Relaxed surfaces of Rh6CuIn5 (Cmmm)

Miller indices refer to the conventional cell with roughly a = 4.5 Å, b = 13.6 Å, c = 6.4 Å. A slab's termination, or an adsorbate's site, needn't be the most stable one. Unless it was free, the lattice is the bulk crystal's, which may come from another functional.

A (010) slab with O added as an adsorbate (4 Cu, 20 In, 1 O and 24 Rh atoms), relaxed in r2SCAN with the first 24 atoms held:
49
Lattice="4.473 6.3261 0 -4.473 6.3261 0 0 0 25.5405" pbc="T T F"
In 0 3.163 5.746
In 0 9.489 5.746
In 0 0 5.869
In 0 6.326 5.869
Rh -2.237 4.773 6.11
Rh 2.237 4.773 6.11
Rh -2.237 7.88 6.11
Rh 2.237 7.88 6.11
Rh 0 1.559 8.15
In -2.237 3.163 8.201
In 2.237 3.163 8.201
Rh 0 4.767 8.15
Cu -2.237 6.326 8.198
Cu 2.237 6.326 8.198
Rh 0 7.885 8.15
Rh 0 11.093 8.15
In 0 0 10.315
In 0 6.326 10.315
In 0 3.163 10.388
Rh -2.237 4.772 10.408
Rh 2.237 4.772 10.408
Rh -2.237 7.88 10.408
Rh 2.237 7.88 10.408
In 0 9.489 10.388
Rh 0.002 1.555 12.617
Rh 0.002 4.771 12.617
Rh 0.001 7.88 12.635
In -2.232 9.489 12.648
Rh 0.001 11.098 12.635
In -2.234 6.316 12.737
In 2.239 6.337 12.737
In 2.236 9.489 12.653
Cu 0.004 0.057 14.833
In 0 3.163 14.812
Cu 0.004 6.269 14.833
In -0.001 9.489 14.839
Rh -2.229 4.744 14.926
Rh 2.229 4.772 14.887
Rh -2.244 7.88 14.887
Rh 2.244 7.908 14.926
Rh -0.012 7.761 16.881
Rh -0.012 11.217 16.881
Rh 0.081 1.657 16.99
Rh 0.081 4.669 16.99
In -2.223 6.305 17.195
In 2.25 6.347 17.195
In -2.062 9.489 17.263
In 1.907 9.489 17.463
O -0.598 3.163 18.201

A (010) slab with O added as an adsorbate (4 Cu, 20 In, 1 O and 24 Rh atoms), relaxed in r2SCAN with the first 24 atoms held:
49
Lattice="4.473 6.3261 0 -4.473 6.3261 0 0 0 25.5405" pbc="T T F"
In 0 3.163 5.746
In 0 9.489 5.746
In 0 0 5.869
In 0 6.326 5.869
Rh -2.237 4.773 6.11
Rh 2.237 4.773 6.11
Rh -2.237 7.88 6.11
Rh 2.237 7.88 6.11
Rh 0 1.559 8.15
In -2.237 3.163 8.201
In 2.237 3.163 8.201
Rh 0 4.767 8.15
Cu -2.237 6.326 8.198
Cu 2.237 6.326 8.198
Rh 0 7.885 8.15
Rh 0 11.093 8.15
In 0 0 10.315
In 0 6.326 10.315
In 0 3.163 10.388
Rh -2.237 4.772 10.408
Rh 2.237 4.772 10.408
Rh -2.237 7.88 10.408
Rh 2.237 7.88 10.408
In 0 9.489 10.388
Rh 0.002 1.557 12.62
Rh 0 4.766 12.63
Rh 0.001 7.88 12.615
Rh -0.001 11.103 12.627
In -2.236 3.169 12.659
In -2.234 6.329 12.736
In 2.235 6.324 12.728
In -2.236 9.482 12.658
Cu -0.002 0.02 14.834
In 0 3.148 14.845
Cu 0.004 6.325 14.824
In 0 9.485 14.822
Rh -2.234 4.782 14.91
Rh 2.236 4.753 14.891
Rh -2.252 7.873 14.931
Rh 2.254 7.886 14.886
Rh 0.02 4.767 16.908
Rh 0.084 7.873 16.89
Rh 0.027 11.117 16.891
Rh -0.078 1.55 16.968
In 2.245 6.309 17.167
In -2.238 3.176 17.292
In -2.156 6.311 17.254
In -2.132 9.527 17.352
O -3.064 7.901 18.368

A (010) slab (4 Cu, 20 In and 24 Rh atoms), relaxed in r2SCAN with the first 24 atoms held:
48
Lattice="4.473 6.3261 0 -4.473 6.3261 0 0 0 25.5405" pbc="T T F"
In 0 3.163 5.746
In 0 9.489 5.746
In 0 0 5.869
In 0 6.326 5.869
Rh -2.237 4.773 6.11
Rh 2.237 4.773 6.11
Rh -2.237 7.88 6.11
Rh 2.237 7.88 6.11
Rh 0 1.559 8.15
In -2.237 3.163 8.201
In 2.237 3.163 8.201
Rh 0 4.767 8.15
Cu -2.237 6.326 8.198
Cu 2.237 6.326 8.198
Rh 0 7.885 8.15
Rh 0 11.093 8.15
In 0 0 10.315
In 0 6.326 10.315
In 0 3.163 10.388
Rh -2.237 4.772 10.408
Rh 2.237 4.772 10.408
Rh -2.237 7.88 10.408
Rh 2.237 7.88 10.408
In 0 9.489 10.388
Rh 0.001 1.556 12.629
Rh 0.001 4.77 12.629
Rh 0.001 7.882 12.629
Rh 0.001 11.097 12.629
In -2.236 3.163 12.653
In -2.236 6.326 12.727
In 2.237 6.326 12.727
In -2.235 9.489 12.653
In 0.002 3.163 14.839
Cu -4.471 6.326 14.842
Cu 0.002 6.326 14.842
In 0.003 9.489 14.84
Rh -2.234 4.766 14.892
Rh 2.239 4.765 14.891
Rh -2.234 7.887 14.891
Rh 2.239 7.887 14.892
Rh 0.003 1.553 16.927
Rh 0.003 4.774 16.927
Rh 0.003 7.879 16.928
Rh 0.003 11.099 16.928
In -2.234 6.326 17.174
In 2.239 6.326 17.174
In -2.233 3.163 17.297
In -2.235 9.489 17.296
